Relaxed surfaces of CaYN7Hf8C3 (P2/m)

Miller indices refer to the conventional cell with roughly a = 5.6 Å, b = 3.3 Å, c = 13.6 Å, beta = 98.0°. A slab's termination, or an adsorbate's site, needn't be the most stable one. Unless it was free, the lattice is the bulk crystal's, which may come from another functional.

A (113) slab (12 C, 4 Ca, 32 Hf, 28 N and 4 Y atoms), relaxed in RPBE:
80
Lattice="6.5819 0 0 -3.277 16.5736 0 0 0 22.5563" pbc="T T F"
Ca 1.646 1.65 7.582
N 3.275 16.32 7.627
Y 4.946 1.658 7.724
N 0.041 16.348 7.728
N -0.007 3.489 7.832
N 3.321 3.496 7.77
C 0.025 6.663 7.785
N 3.281 6.662 7.82
C 0.022 9.92 7.789
N 3.29 9.923 7.817
C 0.009 13.173 7.765
N 3.302 13.179 7.828
Hf 1.644 5.033 7.939
Hf 4.948 5.038 7.921
Hf -1.621 8.3 7.919
Hf 1.639 8.293 7.945
Hf -1.625 11.549 7.914
Hf 1.636 11.539 7.935
Hf -1.633 14.827 7.876
Hf 1.658 14.819 7.87
N 1.647 5.011 10.05
N -1.624 14.778 10.001
N 1.647 14.76 9.974
Ca 0.006 0.02 10.1
Y 3.281 0.041 10.099
N 1.66 1.806 10.147
N 4.934 1.784 10.072
Hf -0.005 3.346 10.12
Hf 3.298 3.367 10.129
C 4.95 5.006 10.078
C -1.634 8.291 10.092
N 1.655 8.288 10.066
C -1.64 11.574 10.11
N 1.658 11.575 10.087
Hf 0 13.177 10.135
Hf 3.317 13.176 10.142
Hf -0.025 6.65 10.164
Hf 3.332 6.653 10.171
Hf -0.024 9.938 10.171
Hf 3.327 9.933 10.176
Hf 1.66 1.765 12.422
Hf 4.926 1.766 12.414
C 3.301 3.368 12.446
Hf 1.685 5.005 12.385
Hf 4.915 5.009 12.38
Hf 1.686 8.293 12.392
Hf 4.91 8.29 12.385
Hf -1.638 11.575 12.428
Hf 1.665 11.597 12.436
N 0.001 13.136 12.409
N 0.003 3.368 12.469
N 0.006 6.654 12.49
C 3.295 6.652 12.464
N 0.014 9.932 12.507
C 3.293 9.936 12.478
N 3.309 13.159 12.484
Y -1.62 14.902 12.457
Ca 1.654 14.923 12.456
N 0.014 0.182 12.582
N 3.285 0.164 12.556
Hf 0.024 3.404 14.621
Hf 3.286 3.393 14.642
Hf 0.021 6.65 14.611
Hf 3.282 6.642 14.637
Hf 0.017 9.909 14.617
Hf 3.295 9.904 14.635
Hf 0.002 0.124 14.686
Hf 3.294 0.116 14.68
N 4.941 1.764 14.729
N 4.953 5.02 14.74
N -1.62 8.281 14.736
N 1.668 11.454 14.724
C 1.652 1.77 14.791
C 1.638 5.022 14.767
C 1.635 8.279 14.771
N -1.661 11.446 14.787
Y 3.296 13.285 14.832
N -1.657 15.168 14.828
N 1.69 15.196 14.929
Ca 0.014 13.292 14.974

A (113) slab with N added as an adsorbate (12 C, 4 Ca, 32 Hf, 29 N and 4 Y atoms), relaxed in RPBE with the first 40 atoms held:
81
Lattice="6.5819 0 0 -3.277 16.5736 0 0 0 22.5563" pbc="T T F"
Ca 1.646 1.65 6.332
N 3.275 16.32 6.377
Y 4.946 1.658 6.474
N 3.321 3.496 6.52
C 0.025 6.663 6.535
C 0.022 9.92 6.539
C 0.009 13.173 6.515
N 0.041 16.348 6.478
N -0.007 3.489 6.582
N 3.281 6.662 6.57
N 3.29 9.923 6.567
N 3.302 13.179 6.578
Hf -1.633 14.827 6.626
Hf 1.658 14.819 6.62
Hf 1.644 5.033 6.689
Hf 4.948 5.038 6.671
Hf -1.621 8.3 6.669
Hf 1.639 8.293 6.695
Hf -1.625 11.549 6.664
Hf 1.636 11.539 6.685
N 1.647 14.76 8.724
Ca 0.006 0.02 8.85
Y 3.281 0.041 8.849
N 4.934 1.784 8.822
N 1.647 5.011 8.8
C 4.95 5.006 8.828
C -1.634 8.291 8.842
N 1.655 8.288 8.816
N 1.658 11.575 8.837
N -1.624 14.778 8.751
N 1.66 1.806 8.897
Hf -0.005 3.346 8.87
Hf 3.298 3.367 8.879
Hf -0.025 6.65 8.914
Hf 3.332 6.653 8.921
Hf -0.024 9.938 8.921
Hf 3.327 9.933 8.926
C -1.64 11.574 8.86
Hf 0 13.177 8.885
Hf 3.317 13.176 8.892
Hf 1.688 5.01 11.136
Hf 4.902 5.002 11.124
Hf 1.682 8.289 11.148
Hf 4.909 8.284 11.139
Hf 4.913 1.753 11.184
N -0.001 3.368 11.217
C 3.304 3.379 11.187
N 0.001 6.662 11.244
C 3.291 6.651 11.215
C 3.292 9.934 11.228
Hf -1.634 11.576 11.176
Hf 1.664 11.596 11.186
N -0.001 13.133 11.165
N 3.308 13.154 11.234
Y -1.613 14.9 11.214
Ca 1.643 14.92 11.207
N 0.004 0.16 11.338
N 3.291 0.157 11.279
Hf 1.684 1.747 11.251
N 0.016 9.927 11.259
Hf -0.032 3.455 13.338
Hf 6.548 0.065 13.428
N 5.015 1.758 13.424
Hf 3.278 6.636 13.389
Hf 0.023 6.662 13.362
Hf 0.015 9.908 13.368
Hf 3.293 9.894 13.385
Hf 3.296 0.114 13.509
C 1.632 1.76 13.465
Hf 3.28 3.381 13.473
C 1.627 5.024 13.515
N 4.939 5.013 13.497
N -1.623 8.28 13.482
C 1.635 8.281 13.514
N -1.662 11.447 13.536
N 1.666 11.454 13.474
Y 3.301 13.253 13.577
N -1.663 15.159 13.589
Ca 0.012 13.28 13.733
N 1.687 15.193 13.68
N 2.374 1.744 14.673
